Relaxed structures: Amm2 KNbO3(010) on I4/mmm Bi2O2Te(103)

3 cells of KNbO3(010) on 2 of Bi2O2Te(103), with [100] along [010]; the film is strained by +1.9% and +0.4% in the plane and +0.1% along its normal. The learned potential PET-MAD placed the film on the substrate, for up to three pairs of terminations. DFT then relaxed up to 6 Å on each side of the interface, with the rest of the substrate held and the rest of the film rigid, and the same atoms of each slab alone.

The interface (32 Bi, 21 K, 21 Nb, 95 O and 16 Te atoms), relaxed in r2SCAN+rVV10:
185
Lattice="3.9797 0 0 0 17.4279 0 0 0 56" pbc="T T F"
O 1.978 6.606 6.799
O 3.967 15.32 6.799
Bi 1.98 4.42 7.316
Bi 3.97 13.134 7.316
Te 3.973 1.726 7.419
Te 1.983 10.44 7.419
Bi 3.947 7.449 7.573
Bi 1.957 16.163 7.573
O 3.97 5.284 8.102
O 1.98 13.998 8.102
O 1.986 4.036 9.515
O 3.976 12.75 9.515
Bi 1.992 1.733 9.96
Bi 0.002 10.447 9.96
Te 1.998 7.667 10.201
Te 0.008 16.381 10.201
Bi 3.977 4.835 10.454
Bi 1.987 13.549 10.454
O 0.002 2.665 10.963
O 1.991 11.379 10.963
O 1.99 1.242 12.383
O 0 9.956 12.383
Bi 0 7.698 12.991
Bi 1.99 16.412 12.991
Te 1.99 4.917 13.108
Te 0 13.631 13.108
Bi 0 2.137 13.225
Bi 1.99 10.851 13.225
O 1.99 8.593 13.833
O 0 17.307 13.833
O 0 7.23 15.282
O 1.99 15.944 15.282
Bi 0 4.971 15.89
Bi 1.99 13.685 15.89
Te 1.99 2.191 16.007
Te 0 10.905 16.007
Bi 1.99 8.125 16.124
Bi 0 16.839 16.124
O 1.99 5.867 16.732
O 0 14.581 16.732
O 0 4.503 18.181
O 1.99 13.217 18.181
Bi 0 2.245 18.789
Bi 1.99 10.959 18.789
Te 0 8.179 18.906
Te 1.99 16.893 18.906
Bi 1.99 5.399 19.023
Bi 0 14.113 19.023
O 1.99 3.14 19.631
O 0 11.854 19.631
O 0 1.777 21.081
O 1.99 10.491 21.081
Bi 1.99 8.233 21.688
Bi 0 16.947 21.688
Te 0 5.453 21.805
Te 1.99 14.167 21.805
Bi 1.99 2.672 21.923
Bi 0 11.386 21.923
O 1.99 0.414 22.53
O 0 9.128 22.53
O 2.014 7.801 23.955
O 3.963 16.52 23.99
Bi 2.052 5.53 24.626
Bi 3.946 14.225 24.597
Te 1.977 11.436 24.659
Bi 0.019 8.706 24.781
Bi 1.965 17.32 24.832
Te 3.945 2.768 24.882
O 0.043 6.457 25.299
O 1.964 15.152 25.378
O 3.891 13.852 26.813
O 2.138 5.003 26.912
Bi 2.308 2.719 27.491
Bi 3.895 11.671 27.502
Bi 3.97 6.228 27.628
Te 2.09 8.578 27.683
Te 3.944 0.128 27.837
Bi 2.081 14.709 27.792
O 1.915 12.545 28.137
O 3.583 3.21 29.248
O 3.641 14.542 29.538
O 3.824 11.097 29.661
O 3.684 5.89 29.879
K 1.725 1.279 30.794
Nb 3.736 4.309 30.825
K 1.736 12.783 30.766
O 1.708 15.795 30.924
O 1.652 4.159 31.021
K 1.727 7.083 31
O 1.764 9.812 31.118
Nb 3.814 15.618 31.077
Nb 3.661 10.066 31.167
O 3.666 17.224 32.186
O 3.671 2.626 32.292
O 3.741 8.384 32.32
O 3.731 11.377 32.443
O 3.739 14.256 32.394
O 3.658 5.578 32.519
O 1.685 1.143 33.721
Nb 3.704 1.374 33.66
K 1.709 4.16 33.753
Nb 3.759 7.062 33.757
O 1.736 12.808 33.775
K 1.72 15.857 33.8
O 1.697 7.024 33.85
K 1.709 9.871 33.876
Nb 3.617 12.907 33.888
O 3.686 2.592 35.111
O 3.687 8.486 35.183
O 3.712 11.392 35.221
O 3.709 14.2 35.191
O 3.692 17.07 35.197
O 3.699 5.539 35.268
K 1.706 1.217 36.608
O 1.707 3.987 36.606
Nb 3.696 4.238 36.607
K 1.706 7.027 36.608
O 1.707 9.797 36.606
Nb 3.696 10.047 36.607
K 1.706 12.836 36.608
O 1.707 15.606 36.606
Nb 3.696 15.856 36.607
O 3.696 2.544 38.045
O 3.697 5.442 38.019
O 3.696 8.354 38.045
O 3.697 11.251 38.019
O 3.696 14.163 38.045
O 3.697 17.06 38.019
O 1.707 1.083 39.452
Nb 3.696 1.333 39.453
K 1.706 4.122 39.453
O 1.707 6.892 39.452
Nb 3.696 7.142 39.453
K 1.706 9.931 39.453
O 1.707 12.701 39.452
Nb 3.696 12.952 39.453
K 1.706 15.741 39.453
O 3.697 2.537 40.865
O 3.696 5.449 40.89
O 3.697 8.347 40.865
O 3.696 11.258 40.89
O 3.697 14.156 40.865
O 3.696 17.067 40.89
K 1.706 1.217 42.298
O 1.707 3.987 42.297
Nb 3.696 4.238 42.298
K 1.706 7.027 42.298
O 1.707 9.797 42.297
Nb 3.696 10.047 42.298
K 1.706 12.836 42.298
O 1.707 15.606 42.297
Nb 3.696 15.856 42.298
O 3.696 2.544 43.736
O 3.697 5.442 43.71
O 3.696 8.354 43.736
O 3.697 11.251 43.71
O 3.696 14.163 43.736
O 3.697 17.06 43.71
O 1.705 1.093 45.12
Nb 3.705 1.31 45.147
K 1.708 4.089 45.087
O 1.705 6.903 45.12
Nb 3.705 7.119 45.147
K 1.708 9.898 45.087
O 1.705 12.712 45.12
Nb 3.705 12.928 45.147
K 1.708 15.707 45.087
O 3.695 5.404 46.444
O 3.695 11.213 46.444
O 3.695 17.022 46.444
O 3.696 2.403 46.653
O 3.696 8.212 46.653
O 3.696 14.021 46.653
Nb 3.697 4.256 47.867
Nb 3.697 10.066 47.867
Nb 3.697 15.875 47.867
O 1.706 3.848 47.956
O 1.706 9.657 47.956
O 1.706 15.466 47.956
K 1.709 1.163 48.253
K 1.709 6.972 48.253
K 1.709 12.782 48.253
O 3.698 5.392 49.216
O 3.698 11.201 49.216
O 3.698 17.011 49.216

The strained slab of Amm2 KNbO3(010) alone (21 K, 21 Nb and 63 O atoms), relaxed in r2SCAN+rVV10:
105
Lattice="3.9797 0 0 0 17.4279 0 0 0 33.6" pbc="T T F"
O 3.701 5.371 7.04
O 3.701 11.181 7.041
O 3.702 16.99 7.04
K 1.707 1.146 7.984
K 1.706 6.955 7.984
K 1.707 12.765 7.984
O 1.712 3.838 8.306
O 1.712 9.647 8.306
O 1.713 15.456 8.306
Nb 3.703 4.252 8.402
Nb 3.703 10.061 8.402
Nb 3.702 15.87 8.402
O 3.702 2.376 9.564
O 3.702 8.186 9.564
O 3.702 13.995 9.564
O 3.706 5.399 9.825
O 3.706 11.208 9.825
O 3.706 17.017 9.825
O 1.718 1.104 11.13
Nb 3.652 1.315 11.097
O 1.718 6.913 11.13
Nb 3.651 7.125 11.097
O 1.718 12.722 11.13
Nb 3.651 12.934 11.097
K 1.7 4.115 11.171
K 1.7 9.925 11.171
K 1.7 15.734 11.171
O 3.701 2.614 12.453
O 3.701 8.423 12.453
O 3.701 14.232 12.453
O 3.701 5.504 12.584
O 3.701 11.313 12.584
O 3.701 17.123 12.584
K 1.708 1.222 13.954
O 1.709 3.992 13.953
Nb 3.698 4.242 13.954
K 1.708 7.031 13.954
O 1.709 9.801 13.953
Nb 3.698 10.052 13.954
K 1.708 12.841 13.954
O 1.709 15.611 13.953
Nb 3.698 15.861 13.954
O 3.698 2.549 15.391
O 3.698 5.446 15.366
O 3.698 8.358 15.391
O 3.698 11.256 15.366
O 3.698 14.168 15.391
O 3.698 17.065 15.366
O 1.709 1.087 16.798
Nb 3.698 1.338 16.799
K 1.708 4.127 16.8
O 1.709 6.897 16.798
Nb 3.698 7.147 16.799
K 1.708 9.936 16.8
O 1.709 12.706 16.798
Nb 3.698 12.956 16.799
K 1.708 15.745 16.8
O 3.698 2.542 18.211
O 3.698 5.454 18.237
O 3.698 8.351 18.211
O 3.698 11.263 18.237
O 3.698 14.16 18.211
O 3.698 17.072 18.237
K 1.708 1.222 19.645
O 1.709 3.992 19.644
Nb 3.698 4.242 19.645
K 1.708 7.031 19.645
O 1.709 9.801 19.644
Nb 3.698 10.052 19.645
K 1.708 12.841 19.645
O 1.709 15.611 19.644
Nb 3.698 15.861 19.645
O 3.698 2.549 21.082
O 3.698 5.446 21.057
O 3.698 8.358 21.082
O 3.698 11.256 21.057
O 3.698 14.168 21.082
O 3.698 17.065 21.057
K 1.71 4.093 22.434
K 1.71 9.903 22.434
K 1.71 15.712 22.434
O 1.707 1.098 22.467
Nb 3.707 1.314 22.493
O 1.707 6.907 22.467
Nb 3.707 7.123 22.493
O 1.707 12.716 22.467
Nb 3.707 12.933 22.493
O 3.697 5.408 23.791
O 3.697 11.218 23.791
O 3.697 17.027 23.791
O 3.697 2.407 24
O 3.697 8.216 24
O 3.697 14.026 24
Nb 3.699 4.261 25.214
Nb 3.699 10.07 25.214
Nb 3.699 15.88 25.214
O 1.708 3.852 25.302
O 1.708 9.662 25.302
O 1.708 15.471 25.302
K 1.711 1.168 25.6
K 1.711 6.977 25.6
K 1.711 12.786 25.6
O 3.7 5.397 26.563
O 3.7 11.206 26.563
O 3.7 17.015 26.563
